Relaxed crystal structures

Ba2MnSiO6 (P21/m), relaxed in r2SCAN+U:
{"group": "P2_1/m", "cell": {"a": 6.962, "b": 5.654, "c": 7.358, "beta": 97.34}, "sites": [["Mn", "2a", 0, 0, 0], ["Ba", "2e", 0.4861, 0.75, 0.1534], ["Ba", "2e", 0.1762, 0.75, 0.5786], ["Si", "2e", 0.2756, 0.25, 0.3081], ["O", "2e", 0.153, 0.25, 0.9279], ["O", "2e", 0.8421, 0.25, 0.067], ["O", "4f", 0.1474, 0.0114, 0.2472], ["O", "2e", 0.4819, 0.25, 0.2271], ["O", "2e", 0.2987, 0.25, 0.5305]]}

Sr2MnSiO6 (P21/m), relaxed in r2SCAN+U:
{"group": "P2_1/m", "cell": {"a": 6.754, "b": 5.541, "c": 7.025, "beta": 96.75}, "sites": [["Mn", "2a", 0, 0, 0], ["Sr", "2e", 0.4796, 0.75, 0.1469], ["Sr", "2e", 0.1899, 0.75, 0.5837], ["Si", "2e", 0.283, 0.25, 0.3161], ["O", "2e", 0.162, 0.25, 0.9283], ["O", "2e", 0.8367, 0.25, 0.069], ["O", "4f", 0.1458, 0.0077, 0.2628], ["O", "2e", 0.4861, 0.25, 0.2137], ["O", "2e", 0.3301, 0.25, 0.5465]]}

Pb2MnSiO6 (C2/c), relaxed in r2SCAN+U:
{"group": "C2/c", "cell": {"a": 10.744, "b": 8.938, "c": 5.761, "beta": 103.64}, "sites": [["Mn", "4a", 0, 0, 0], ["Pb", "8f", 0.7045, 0.1427, 0.2552], ["Si", "4e", 0, 0.3134, 0.25], ["O", "8f", 0.011, 0.2147, 0.0181], ["O", "8f", 0.8723, 0.4159, 0.1529], ["O", "8f", 0.8788, 0.9943, 0.1956]]}

Ba2MnSiO6 (C2/c), relaxed in r2SCAN+U:
{"group": "C2/c", "cell": {"a": 10.953, "b": 9.053, "c": 5.853, "beta": 97.27}, "sites": [["Mn", "4a", 0, 0, 0], ["Ba", "8f", 0.687, 0.1677, 0.2506], ["Si", "4e", 0, 0.3065, 0.25], ["O", "8f", 0.0119, 0.2119, 0.0146], ["O", "8f", 0.8727, 0.398, 0.1942], ["O", "8f", 0.8846, 0.9927, 0.2198]]}

Pb2MnSiO6 (P21/m), relaxed in r2SCAN+U:
{"group": "P2_1/m", "cell": {"a": 6.912, "b": 5.578, "c": 7.143, "beta": 101.29}, "sites": [["Mn", "2a", 0, 0, 0], ["Pb", "2e", 0.4808, 0.75, 0.1507], ["Pb", "2e", 0.1705, 0.75, 0.5788], ["Si", "2e", 0.3075, 0.25, 0.3216], ["O", "2e", 0.1398, 0.25, 0.9103], ["O", "2e", 0.8596, 0.25, 0.0929], ["O", "4f", 0.1934, 0.0029, 0.2394], ["O", "2e", 0.5217, 0.25, 0.2578], ["O", "2e", 0.3186, 0.25, 0.5498]]}

Pb2MnSiO6 (P21), relaxed in r2SCAN+U:
{"group": "P2_1", "cell": {"a": 5.787, "b": 4.937, "c": 11.086, "beta": 96.32}, "sites": [["Mn", "2a", -0.004, 0, 0.0008], ["Pb", "2a", 0.4997, -0.0342, 0.1558], ["Pb", "2a", -0.0046, 0.4539, 0.301], ["Si", "2a", 0.5175, 0.2122, 0.4198], ["O", "2a", -0.1308, 0.2598, 0.107], ["O", "2a", 0.1192, 0.7468, 0.119], ["O", "2a", 0.745, 0.7406, -0.0209], ["O", "2a", 0.3021, 0.1694, 0.3138], ["O", "2a", 0.7511, 0.1303, 0.3628], ["O", "2a", 0.5188, 0.5324, 0.4597]]}

Pb2MnSiO6 (R3), relaxed in r2SCAN+U:
{"group": "R3", "cell": {"a": 4.893, "c": 22.576}, "sites": [["Mn", "3a", 0, 0, 0.1667], ["Si", "3a", 0, 0, 0.8333], ["Pb", "3a", 0, 0, 0.4011], ["Pb", "3a", 0, 0, 0.5989], ["O", "9b", 0.3494, 0.0522, 0.2114], ["O", "9b", 0.3494, 0.2972, 0.1219]]}
